Relaxed structures: amorphous SiO2/HfO2 with an oxide layer of 50% Ca and 50% Mo

Each slab has the added oxide between SiO2 below and HfO2 above. Learned potentials melted, quenched and relaxed it. DFT then relaxed only its middle, for up to 12 steps.

A slab (Ca4Hf24Mo4O112Si24), relaxed in r2SCAN:
168
Lattice="10.5 0 0 0 10.5 0 0 0 30" pbc="T T F"
O 7.008 1.477 5.412
O 7.602 4.289 5.445
O 7.91 9.407 5.497
O 3.692 1.853 5.612
O 3.615 4.779 5.713
O 8.846 6.849 5.67
O 2.352 7.379 5.788
O 5.194 10.15 5.816
O 0.074 8.82 6.02
O 2.514 9.981 6.114
Si 6.789 10.482 6.056
Si 7.038 2.917 6.182
Si 9.007 8.393 6.223
Si 7.943 5.652 6.317
Si 3.836 0.393 6.366
Si 3.943 3.288 6.367
Si 2.973 6.073 6.535
Si 1.629 8.667 6.508
O 6.534 6.389 6.629
O 5.534 3.272 6.722
O 8.116 2.613 7.348
O 1.665 5.462 7.286
O 4.109 6.675 7.541
O 2.869 3.189 7.596
O 8.678 5.124 7.681
O 6.96 10.434 7.677
O 8.649 8.45 7.821
O 0.127 3.354 7.9
O 3.984 0.674 7.971
Si 5.672 6.67 7.961
Si 1.584 4.051 8.064
O 1.655 8.47 8.134
Si 9.042 3.619 8.196
Si 7.398 9.168 8.597
O 6.181 8.06 8.656
O 5.913 5.393 8.929
Si 3.531 0.623 9.497
O 1.885 4.357 9.611
O 8.717 3.351 9.742
Si 1.736 8.815 9.706
O 2.029 10.46 9.673
O 7.871 9.755 10.044
O 3.736 2.048 10.231
O 4.549 10.121 10.258
Si 5.962 5.107 10.528
O 0.424 8.269 10.471
O 10.19 5.46 10.595
O 2.976 8.176 10.589
O 5.905 3.498 10.819
Si 1 4.538 10.923
O 7.346 5.847 10.97
Si 9.236 2.968 11.235
O 0.373 3.064 11.313
O 4.671 5.722 11.346
Si 4.718 2.538 11.431
O 8.733 1.467 11.495
Si 8.851 5.662 11.543
Si 3.759 9.33 11.458
Si 8.339 10.385 11.47
O 1.988 5.254 11.986
Si 10.411 8.198 12.048
O 9.663 9.685 12.069
O 8.731 4.164 12.245
O 5.324 1.306 12.272
O 9.252 7.047 12.276
O 3.828 3.479 12.401
Si 3.565 5.076 12.367
O 2.823 10.193 12.406
O 4.98 8.962 12.499
O 7.252 10.14 12.611
Si 5.71 10.386 12.959
Ca 0.907 0.346 13.203
O 1.001 8.3 13.172
O 3.716 5.734 13.86
O 0.721 2.39 14.213
Ca 2.913 8.19 14.379
O 5.491 10.489 14.556
O 4.471 3.356 15.083
O 1.322 0.209 15.397
Mo 3.549 4.688 15.538
O 9.597 7.314 15.643
O 8.052 0.44 15.719
O 1.89 6.525 15.696
Mo 1.176 2.091 15.891
O 1.991 3.916 16.015
Mo 6.524 10.365 16.119
O 3.582 8.942 16.407
O 6.683 8.681 16.623
Mo 0.435 6.858 16.658
O 2.706 1.614 16.831
O 4.476 5.358 16.84
Ca 7.729 6.603 16.94
O 10.32 1.974 16.98
O 10.078 5.32 17.16
O 0.67 8.665 17.21
Hf 2.263 10.117 17.153
O 5.84 0.792 17.473
Ca 4.892 8.478 18.486
O 6.292 6.559 18.61
O 0.844 6.804 18.737
O 0.987 0.022 18.834
O 3.606 0.008 18.797
O 6.058 3.461 18.833
O 8.851 7.126 18.813
O 3.571 3.45 18.927
O 3.587 6.755 18.935
O 8.929 10.423 18.936
O 0.843 3.434 18.967
O 8.845 3.412 18.987
Hf 4.784 1.82 19.069
Hf 4.878 5.163 19.219
Hf 10.194 8.751 19.19
Hf 10.182 1.734 19.255
Hf 10.189 5.085 19.273
O 6.481 8.788 20.123
O 6.368 1.458 20.291
Hf 7.453 6.955 20.345
Hf 7.439 3.414 20.384
Hf 2.334 6.944 20.433
Hf 2.236 3.443 20.466
Hf 2.375 10.395 20.478
Hf 7.624 10.361 20.493
O 1.116 8.671 20.556
O 1.129 1.655 20.708
O 1.134 5.22 20.708
O 6.337 5.192 20.702
O 3.694 1.67 20.845
O 8.857 5.245 20.827
O 8.887 1.688 20.899
O 3.656 5.145 20.918
O 3.584 8.699 20.909
O 8.938 8.663 20.91
O 2.497 3.432 22.552
O 7.746 3.422 22.553
O 2.496 6.94 22.556
O 7.746 6.924 22.556
O 2.497 10.438 22.559
O 7.746 10.421 22.558
O 5.026 3.429 22.748
O 10.276 3.429 22.754
O 5.026 6.932 22.75
O 10.274 6.934 22.756
O 5.026 10.429 22.752
O 10.276 10.431 22.754
Hf 3.91 1.679 23.037
Hf 9.162 1.678 23.04
Hf 3.914 5.181 23.034
Hf 9.164 5.178 23.039
Hf 3.909 8.681 23.041
Hf 9.16 8.681 23.043
Hf 1.251 3.431 24.14
Hf 6.499 3.424 24.138
Hf 1.248 6.934 24.142
Hf 6.497 6.924 24.141
Hf 1.246 10.434 24.146
Hf 6.495 10.424 24.143
O 2.544 1.687 24.514
O 7.791 1.672 24.511
O 2.547 5.184 24.506
O 7.796 5.168 24.511
O 2.542 8.685 24.516
O 7.791 8.669 24.517
O 0.101 1.683 24.57
O 5.35 1.677 24.565
O 0.106 5.183 24.565
O 5.353 5.178 24.562
O 0.099 8.686 24.572
O 5.349 8.677 24.569

A slab (Ca4Hf24Mo4O112Si24), relaxed in r2SCAN:
168
Lattice="10.5 0 0 0 10.5 0 0 0 30" pbc="T T F"
O 0.666 5.363 5.31
O 9.705 2.914 5.392
O 2.442 7.147 5.679
O 10.183 0.298 5.819
O 4.953 0.424 5.75
O 7.594 1.298 5.83
O 0.193 8.203 5.916
O 2.316 9.972 5.917
Si 10.303 4.247 6.125
Si 0.956 6.766 6.133
Si 9.18 1.547 6.168
O 4.221 5.457 6.158
O 5.508 2.968 6.286
Si 6.073 1.426 6.433
O 6.653 5.391 6.423
O 4.506 8.368 6.378
Si 0.749 9.684 6.382
Si 3.874 9.891 6.453
O 9.153 5.271 6.584
Si 3.725 6.947 6.615
Si 5.353 4.503 6.803
O 0.578 3.699 7.447
Si 7.882 5.614 7.429
O 0.909 6.389 7.732
O 9.308 1.839 7.767
O 6.154 0.969 7.998
O 0.769 9.697 8.015
O 3.804 10.355 8.017
O 7.91 7.113 8.079
O 3.369 6.848 8.212
O 5.13 4.514 8.424
Si 10.492 2.656 8.542
O 7.689 4.542 8.65
O 1.204 1.643 8.92
Si 2.011 6.292 8.918
Si 4.909 0.551 8.967
Si 0.869 0.099 9.338
Si 6.329 4.795 9.49
O 4.415 2.009 9.582
O 2.209 4.825 9.636
Si 7.652 7.309 9.695
O 9.933 3.352 9.876
O 6.343 6.3 10.05
O 1.617 7.284 10.121
O 10.029 0.097 10.263
O 7.375 8.719 10.263
O 2.044 10.066 10.305
O 5.066 10.238 10.372
O 8.892 6.531 10.476
O 6.217 3.723 10.68
Si 4.963 2.757 10.894
Si 2.399 4.414 11.195
Si 10.132 3.316 11.48
O 3.747 3.603 11.567
O 1.253 3.415 11.749
Si 1.715 7.14 11.724
Si 9.775 0.326 11.864
Si 2.106 9.98 11.909
Si 4.889 0.163 11.952
Si 9.293 6.224 12.008
O 5.385 1.741 12.092
O 9.573 1.938 12.101
O 2.501 5.771 12.077
O 9.477 4.614 12.153
O 0.216 7.039 12.292
O 3.281 0.486 12.364
O 2.416 8.449 12.352
Ca 6.979 8.425 12.433
O 8.774 9.876 12.605
O 0.739 10.465 12.618
O 5.417 9.697 13.022
O 8.412 6.856 13.161
Ca 3.629 2.425 13.828
Ca 9.75 8.428 14.076
O 4.625 4.208 14.626
O 6.067 6.665 14.645
O 7.646 9.549 14.993
O 0.707 6.974 15.066
O 4.502 0.84 15.334
O 0.377 4.014 15.318
Mo 5.758 5.232 15.508
O 7.25 4.216 15.972
Mo 0.549 5.573 16.124
O 7.317 1.736 16.283
O 2.589 2.427 16.296
Mo 7.434 10.393 16.464
Mo 3.554 1.047 16.779
Ca 0.347 2.425 17.088
O 5.215 5.583 17.133
O 9.579 5.769 17.102
O 2.312 10.307 17.112
Si 7.464 3.124 17.184
O 1.945 5.342 17.2
O 5.949 9.806 17.222
O 9.005 10.095 17.232
O 8.913 3.266 17.835
O 4.33 1.222 18.409
O 6.501 3.306 18.486
O 0.321 0.963 18.921
O 7.423 0.869 18.986
O 0.612 3.656 19.007
O 3.804 3.779 19.101
Hf 9.305 5.063 19.14
O 7.407 5.844 19.079
O 3.806 6.34 19.056
O 0.357 8.929 19.088
Hf 5.466 5.096 19.216
O 0.46 6.196 19.156
O 7.429 8.842 19.194
O 3.866 9.198 19.173
Hf 1.983 10.1 19.262
Hf 2.186 5.103 19.381
Hf 5.742 10.119 19.367
Hf 9.132 10.187 19.422
O 2.282 1.22 20.457
Hf 0.402 2.347 20.518
Hf 7.344 2.332 20.463
Hf 3.926 2.444 20.562
Hf 7.403 7.41 20.595
Hf 0.385 7.564 20.625
Hf 3.871 7.66 20.584
O 5.574 1.188 20.702
O 9.124 1.204 20.807
O 9.041 3.703 20.758
O 9.161 6.414 20.792
O 5.594 6.46 20.77
O 5.71 3.745 20.947
O 2.167 6.481 20.93
O 2.088 9.012 21.012
O 5.644 8.961 21.042
O 2.129 3.713 21.057
O 9.178 8.956 21.057
O 0.382 2.585 22.688
O 3.885 2.583 22.683
O 7.384 2.587 22.682
O 0.391 7.836 22.67
O 3.885 7.834 22.68
O 7.384 7.836 22.673
O 0.39 5.111 22.872
O 3.888 5.11 22.873
O 7.388 5.114 22.871
O 0.388 10.365 22.866
O 3.889 10.362 22.879
O 7.386 10.364 22.874
Hf 2.138 3.995 23.166
Hf 5.638 3.997 23.162
Hf 9.137 3.999 23.167
Hf 2.137 9.248 23.158
Hf 5.638 9.248 23.164
Hf 9.137 9.251 23.152
Hf 0.387 1.33 24.268
Hf 3.888 1.333 24.268
Hf 7.388 1.335 24.266
Hf 0.391 6.588 24.256
Hf 3.889 6.581 24.263
Hf 7.389 6.586 24.259
O 2.137 2.627 24.642
O 5.635 2.628 24.637
O 9.131 2.631 24.644
O 2.132 7.879 24.633
O 5.641 7.877 24.636
O 9.139 7.882 24.623
O 2.134 0.185 24.687
O 5.64 0.185 24.695
O 9.14 0.187 24.684
O 2.14 5.437 24.688
O 5.639 5.435 24.687
O 9.139 5.442 24.686

A slab (Ca4Hf24Mo4O112Si24), relaxed in r2SCAN:
168
Lattice="10.5 0 0 0 10.5 0 0 0 30" pbc="T T F"
O 9.567 7.525 5.211
O 6.724 8.22 5.19
O 1.742 6.793 5.667
O 4.538 7.1 5.711
Si 8.147 7.855 5.979
Si 5.357 8.448 6.128
Si 0.199 6.823 6.189
O 7.968 3.675 6.36
O 10.166 5.298 6.439
Si 3.17 6.574 6.439
O 4.016 9.436 6.47
O 5.403 3.307 6.64
O 6.979 1.038 6.652
O 3.407 5.007 6.691
O 7.877 6.436 6.824
O 8.493 9.266 6.761
Si 6.842 2.643 6.988
Si 8.683 5.002 7.045
O 6.141 8.973 7.485
Si 7.304 10.127 7.473
Si 4.506 4.257 7.606
O 0.11 7.643 7.591
O 3.148 7.397 7.844
Si 3.329 9.028 7.919
O 1.824 9.548 8.168
O 5.345 5.358 8.52
O 6.963 2.756 8.598
O 3.683 3.305 8.618
O 8.854 4.557 8.618
Si 0.592 8.653 8.755
O 7.638 0.006 8.999
O 9.391 1.949 9.245
O 4.172 9.455 9.234
O 10.077 9.801 9.238
Si 8.347 3.192 9.363
Si 9.001 0.374 9.76
O 2.009 5.185 9.918
O 1.205 7.801 9.954
Si 3.151 3.979 10.072
Si 5.524 5.702 10.095
O 4.851 7.127 10.401
Si 4.746 8.726 10.541
O 7.108 5.826 10.55
O 10.032 6.078 10.728
Si 1.169 6.367 10.685
O 4.523 4.597 10.778
O 6.216 9.301 10.799
O 2.433 2.866 10.975
O 8.191 3.382 10.961
Si 8.514 6.284 11.345
O 8.557 10.48 11.309
O 8.257 7.828 11.745
O 3.714 8.98 11.783
Si 7.486 9.302 11.829
O 1.984 6.688 12.062
O 0.056 3.251 12.196
O 5.519 2.022 12.344
Si 9.022 3.684 12.344
Si 1.609 2.647 12.373
O 1.463 1.008 12.476
O 8.643 5.261 12.628
Si 2.78 7.952 12.761
O 1.567 8.957 13.209
O 6.785 9.433 13.255
O 8.201 2.822 13.499
Ca 4.927 0.114 13.631
Mo 6.279 2.967 13.587
O 2.342 3.252 13.626
O 5.812 4.654 13.657
Si 1.585 10.486 13.718
O 3.821 7.506 13.866
Ca 5.919 7.007 14.089
O 2.894 0.179 14.694
O 0.49 0.333 14.871
O 5.792 2.089 14.99
O 10.303 3.933 15.197
O 7.542 7.954 15.454
Ca 9.406 1.836 15.622
Ca 2.133 4.085 15.555
O 7.912 0.203 15.842
O 8.151 5.365 16.282
O 5.545 6.338 16.331
Si 9.654 4.673 16.446
Mo 1.797 0.528 16.485
O 2.575 2.079 16.734
Mo 7.71 9.183 16.656
O 0.14 5.934 16.838
O 0.261 0.848 17.237
Mo 6.713 5.701 17.402
O 6.147 9.291 17.518
O 2.457 9.727 17.503
O 9.464 3.535 17.576
O 9.191 8.743 17.62
O 6.019 4.121 17.741
O 2.311 4.896 17.901
Si 1.083 5.914 18.146
O 6.968 7.026 18.655
O 1.232 7.375 18.865
O 7.707 2.276 19.432
O 4.303 2.393 19.387
O 7.791 4.822 19.442
O 0.289 5.162 19.374
O 4.199 7.657 19.359
O 0.856 2.577 19.504
O 4.284 10.159 19.453
Hf 2.688 3.574 19.642
Hf 5.872 8.868 19.58
Hf 2.603 8.955 19.577
Hf 9.595 9.031 19.597
O 7.773 9.883 19.558
O 0.786 10.066 19.576
Hf 9.444 3.47 19.651
O 4.366 4.883 19.686
Hf 6.029 3.505 19.815
O 9.445 7.351 20.662
Hf 7.747 0.91 20.973
Hf 4.279 0.994 20.981
Hf 0.83 1.084 20.986
Hf 7.721 6.129 20.953
Hf 0.748 6.268 21.034
Hf 4.23 6.359 20.952
O 6.089 7.378 21.059
O 2.402 7.456 21.143
O 9.511 2.054 21.163
O 2.589 2.161 21.235
O 6.013 2.086 21.289
O 2.346 4.873 21.277
O 6.133 4.813 21.45
O 9.488 4.843 21.444
O 2.562 10.112 21.377
O 5.981 10.056 21.378
O 9.506 10.068 21.423
O 0.752 0.728 23.08
O 4.263 0.729 23.077
O 7.757 0.735 23.077
O 0.76 5.978 23.072
O 4.255 5.98 23.075
O 7.756 5.983 23.072
O 0.758 3.448 23.268
O 4.256 3.451 23.265
O 7.757 3.455 23.272
O 0.755 8.701 23.269
O 4.256 8.702 23.274
O 7.756 8.706 23.268
Hf 2.507 4.566 23.555
Hf 6.006 4.569 23.555
Hf 9.508 4.567 23.555
Hf 2.506 9.815 23.56
Hf 6.006 9.821 23.562
Hf 9.506 9.82 23.561
Hf 0.756 1.981 24.663
Hf 4.257 1.983 24.659
Hf 7.756 1.982 24.664
Hf 0.755 7.228 24.658
Hf 4.255 7.23 24.661
Hf 7.755 7.233 24.657
O 2.508 0.686 25.029
O 6.01 0.688 25.037
O 9.504 0.687 25.038
O 2.506 5.934 25.03
O 6.005 5.937 25.029
O 9.508 5.936 25.026
O 2.507 3.128 25.085
O 6.004 3.131 25.084
O 9.507 3.13 25.087
O 2.503 8.376 25.088
O 6.006 8.379 25.087
O 9.504 8.378 25.085

A slab (Ca4Hf24Mo4O112Si24), relaxed in r2SCAN:
168
Lattice="10.5 0 0 0 10.5 0 0 0 30" pbc="T T F"
O 8.241 4.316 5.245
O 5.349 4.508 5.377
O 0.232 5.026 5.364
O 10.277 2.437 5.766
O 2.716 5.594 5.778
O 0.695 7.567 5.834
Si 9.689 3.949 5.95
O 0.072 10.287 6.013
Si 6.854 4.629 6.059
O 8.18 1.117 6.207
Si 1.188 6.043 6.182
O 2.595 9.152 6.193
Si 3.985 4.705 6.303
O 5.634 1.477 6.426
O 3.477 3.138 6.541
Si 0.996 9.025 6.501
Si 9.772 1.103 6.565
O 6.851 6.189 6.569
O 5.046 8.304 7.006
Si 7.044 1.832 7.121
Si 4.295 1.884 7.239
O 6.988 3.467 7.211
Si 3.743 9.258 7.343
Si 5.669 6.847 7.509
O 3.729 0.395 7.556
O 9.613 4.097 7.577
O 4.532 5.652 7.553
O 0.929 5.877 7.793
O 0.747 9.041 8.112
O 9.845 1.242 8.216
O 7.288 1.22 8.617
O 4.702 2.615 8.623
Si 10.188 5.199 8.616
O 3.22 8.6 8.736
O 8.946 6.193 8.9
O 6.398 7.083 8.934
Si 8.677 1.381 9.447
Si 1.73 9.045 9.383
Ca 3.097 6.207 9.714
O 2.962 4.141 9.788
Si 7.726 6.679 9.842
Si 4.014 3.001 10.023
O 0.386 4.656 9.957
O 8.527 2.834 10.207
O 1.625 10.401 10.164
O 1.469 7.8 10.37
O 8.678 0.143 10.509
O 7.95 8.129 10.489
O 3.389 1.665 10.678
O 7.639 5.391 10.829
O 0.758 2.194 10.934
O 5.26 3.447 10.957
Si 1.96 1.13 11.178
Si 0.644 3.777 11.347
Si 7.807 9.517 11.329
Si 8.29 3.971 11.392
O 6.322 10.084 11.729
O 4.037 6.186 11.808
Si 1.462 7.776 12.049
O 9.74 4.105 12.107
O 1.483 6.222 12.322
O 1.917 3.863 12.388
Si 5.683 3.215 12.486
O 0.218 8.659 12.513
O 7.254 3.577 12.562
O 2.74 8.574 12.595
O 2.123 0.622 12.687
O 8.289 9.066 12.777
O 5.526 1.726 13.024
Mo 3.154 5.21 12.963
Si 5.801 0.146 13.199
O 8.976 1.342 13.458
O 4.738 4.105 13.47
Si 2.81 9.904 13.547
Si 9.535 8.535 13.605
O 4.405 10.053 13.693
O 9.456 6.997 14.083
O 6.844 10.466 14.43
O 3.008 5.908 14.479
O 9.647 9.502 14.908
O 2.034 9.828 14.94
Mo 8.373 0.961 14.985
O 7.644 2.501 15.5
O 3.434 2.921 15.874
Ca 5.58 3.598 15.869
Hf 9.559 6.809 16.027
O 9.891 1.103 16.079
O 3.828 7.751 16.39
Hf 0.67 9.93 16.382
O 7.971 7.795 16.495
O 0.462 7.965 16.706
O 8.559 5.225 16.772
Ca 9.372 3.142 17.039
O 1.037 3.76 17.034
O 7.475 0.207 17.15
O 1.815 1.026 17.241
Mo 2.403 2.693 17.244
O 5.478 5.169 17.494
Hf 7.088 6.249 17.812
O 5.606 2.613 17.882
Mo 4.162 7.996 18.025
Hf 8.283 9.155 18.101
O 6.036 8.03 18.197
O 10.144 9.9 18.388
O 3.273 9.486 18.501
Hf 6.73 1.278 18.731
O 3.219 3.123 18.824
O 8.52 2.412 18.873
O 8.661 7.228 18.877
O 3.458 6.68 18.955
Hf 5.296 4.088 19.384
O 6.959 5.306 19.637
O 5.364 0.088 19.673
O 7.857 10.112 19.818
O 1.473 1.107 20.362
O 6.471 2.694 20.382
Hf 10.408 10.155 20.439
Hf 3.136 10.214 20.509
O 1.264 4.457 20.617
O 1.492 8.986 20.586
Ca 1.997 6.574 20.738
Hf 2.438 3.013 20.845
Hf 8.412 3.054 20.759
Hf 8.284 6.718 20.792
O 4.097 4.429 20.967
O 6.679 7.791 20.958
Hf 6.282 9.617 21.156
O 9.39 1.377 21.298
O 9.1 4.872 21.259
O 9.473 8.339 21.266
O 4.316 8.754 21.285
O 3.905 1.396 21.352
O 2.765 3.102 22.909
O 8.014 3.096 22.91
O 2.764 6.597 22.909
O 8.013 6.6 22.909
O 2.763 10.096 22.908
O 8.013 10.098 22.91
O 0.044 3.097 23.105
O 5.293 3.097 23.107
O 0.042 6.593 23.106
O 5.293 6.599 23.104
O 0.04 10.096 23.106
O 5.293 10.098 23.106
Hf 4.181 1.347 23.39
Hf 9.429 1.347 23.392
Hf 4.179 4.848 23.392
Hf 9.429 4.845 23.392
Hf 4.179 8.348 23.391
Hf 9.428 8.344 23.391
Hf 1.517 3.096 24.495
Hf 6.766 3.097 24.496
Hf 1.516 6.594 24.496
Hf 6.765 6.598 24.494
Hf 1.515 10.095 24.493
Hf 6.767 10.097 24.497
O 0.372 1.347 24.919
O 2.813 1.349 24.861
O 5.621 1.347 24.921
O 8.063 1.35 24.867
O 0.37 4.845 24.922
O 5.619 4.849 24.919
O 8.06 4.848 24.864
O 2.813 4.85 24.868
O 0.372 8.345 24.916
O 2.814 8.347 24.866
O 5.622 8.35 24.918
O 8.064 8.347 24.868

A slab (Ca4Hf24Mo4O112Si24), relaxed in r2SCAN:
168
Lattice="10.5 0 0 0 10.5 0 0 0 30" pbc="T T F"
O 6.974 1.133 5.372
O 1.548 0.157 5.596
O 4.211 0.313 5.553
O 9.504 0.503 5.562
O 8.792 3.213 5.562
Si 8.408 1.641 5.96
O 10.424 8.464 6.09
Si 5.689 0.572 6.223
O 9.564 5.928 6.21
Si 2.854 0.858 6.268
O 3.076 2.492 6.343
Si 0.152 10.073 6.255
Si 8.686 4.574 6.507
O 7.142 5.053 6.489
O 6.045 9.573 6.717
Si 9.586 7.378 6.987
O 4.683 4.481 7.105
O 8.088 7.968 7.086
O 5.433 1.809 7.259
Si 4.251 2.934 7.405
O 8.391 1.663 7.595
Si 5.97 5.375 7.552
O 5.741 6.997 7.631
Si 6.633 8.383 7.63
O 2.651 0.529 7.878
O 0.504 2.255 7.933
O 0.215 10.229 7.891
O 9.149 4.119 8.001
Si 9.465 2.589 8.397
Si 1.196 0.878 8.512
O 10.138 7.206 8.52
O 3.826 2.789 8.944
O 6.43 4.784 8.988
O 6.766 9.087 9.072
O 2.213 6.823 9.316
Si 0.619 6.686 9.68
O 9.691 2.679 10.042
O 0.263 5.141 9.961
O 4.368 8.244 10.047
O 0.962 0.565 10.062
O 4.435 5.634 10.34
Si 6.067 5.546 10.398
Si 3.466 6.931 10.363
Si 5.945 8.556 10.398
Si 3.386 2.589 10.477
O 1.904 3.271 10.641
O 6.604 7.065 10.636
Si 0.344 3.73 10.695
O 3.252 1.03 10.904
O 0.359 7.533 11.047
Si 1.841 0.421 11.431
O 4.542 3.096 11.497
O 6.741 4.677 11.576
O 5.979 9.617 11.601
O 2.797 6.956 11.846
O 2.031 9.394 11.897
O 6.808 1.519 12.238
O 10.283 3.816 12.191
Si 1.507 7.898 12.15
Ca 9.26 1.474 12.472
O 1.048 1.19 12.567
Si 5.438 2.354 12.63
Si 6.79 4.765 13.2
O 4.654 1.114 13.351
Mo 6.192 10.392 13.422
O 0.984 7.678 13.642
O 5.871 3.502 13.726
O 8.291 4.457 13.697
O 6.986 8.85 13.742
Si 9.857 4.047 13.764
O 6.283 6.136 13.801
O 9.521 10.402 14.179
O 9.954 2.59 14.389
O 0.286 5.201 14.388
O 9.076 7.141 14.618
O 7.167 0.746 14.656
Si 0.136 6.799 14.716
Ca 1.236 1.256 14.786
O 4.927 9.679 14.813
Hf 7.189 7.282 15.153
O 3.155 2.597 15.278
Mo 8.964 10.377 15.855
O 0.744 7.098 16.173
O 8.019 8.948 16.331
Ca 6.81 2.965 16.461
O 7.258 5.913 16.539
O 5.319 7.607 16.452
O 2.899 9.368 16.578
Mo 4.592 9.365 16.566
O 0.061 10.388 16.596
O 1.072 2.619 16.75
Mo 3.113 3.487 16.756
O 8.894 3.852 16.787
O 4.753 4.286 16.781
O 2.247 5.004 16.79
O 8.271 1.151 17.015
O 5.048 0.62 17.09
Si 10.292 3.345 17.388
Hf 5.314 6.001 17.988
Hf 1.337 6.626 17.956
O 0.11 4.755 18.208
Hf 8.483 5.569 18.156
O 3.252 2.564 18.407
O 6.727 4.498 18.365
O 3.378 6.808 18.494
Ca 1.322 0.591 18.63
O 4.967 9.083 18.583
O 10.021 2.386 18.729
O 9.879 7.052 18.669
O 1.436 8.624 18.701
O 6.579 2.11 18.75
O 6.89 6.967 18.812
Hf 5.031 0.686 19.125
Hf 8.374 1.042 19.14
O 9.8 10.213 19.553
O 6.837 10.311 19.774
O 3.239 10.445 19.783
O 4.799 4.729 19.857
Hf 3.167 8.421 19.933
O 8.565 4.66 20.034
Hf 10.264 8.378 20.14
Hf 6.616 3.59 20.151
O 1.638 4.824 20.169
Hf 6.63 8.362 20.196
Hf 3.177 3.59 20.307
Hf 10.444 3.755 20.314
O 4.907 2.192 20.695
O 8.349 2.209 20.743
O 1.426 2.303 20.691
O 1.493 7.524 20.811
O 4.895 7.59 20.761
O 8.44 7.725 20.783
O 3.182 3.467 22.377
O 6.693 3.465 22.379
O 10.189 3.467 22.38
O 3.185 8.715 22.372
O 6.693 8.715 22.373
O 10.188 8.716 22.373
O 3.184 0.938 22.571
O 6.69 0.937 22.569
O 10.186 0.939 22.574
O 3.188 6.187 22.572
O 6.686 6.186 22.568
O 10.185 6.186 22.572
Hf 1.435 2.054 22.863
Hf 4.936 2.052 22.856
Hf 8.438 2.056 22.861
Hf 1.435 7.301 22.854
Hf 4.938 7.302 22.857
Hf 8.437 7.303 22.855
Hf 3.185 4.715 23.963
Hf 6.686 4.718 23.962
Hf 10.185 4.716 23.965
Hf 3.185 9.963 23.958
Hf 6.688 9.966 23.959
Hf 10.186 9.963 23.96
O 1.438 3.42 24.339
O 4.933 3.421 24.327
O 8.441 3.421 24.338
O 1.439 8.666 24.328
O 4.937 8.67 24.327
O 8.439 8.67 24.33
O 1.435 0.609 24.389
O 4.937 0.611 24.381
O 8.436 0.613 24.388
O 1.435 5.863 24.386
O 4.938 5.863 24.389
O 8.432 5.864 24.386
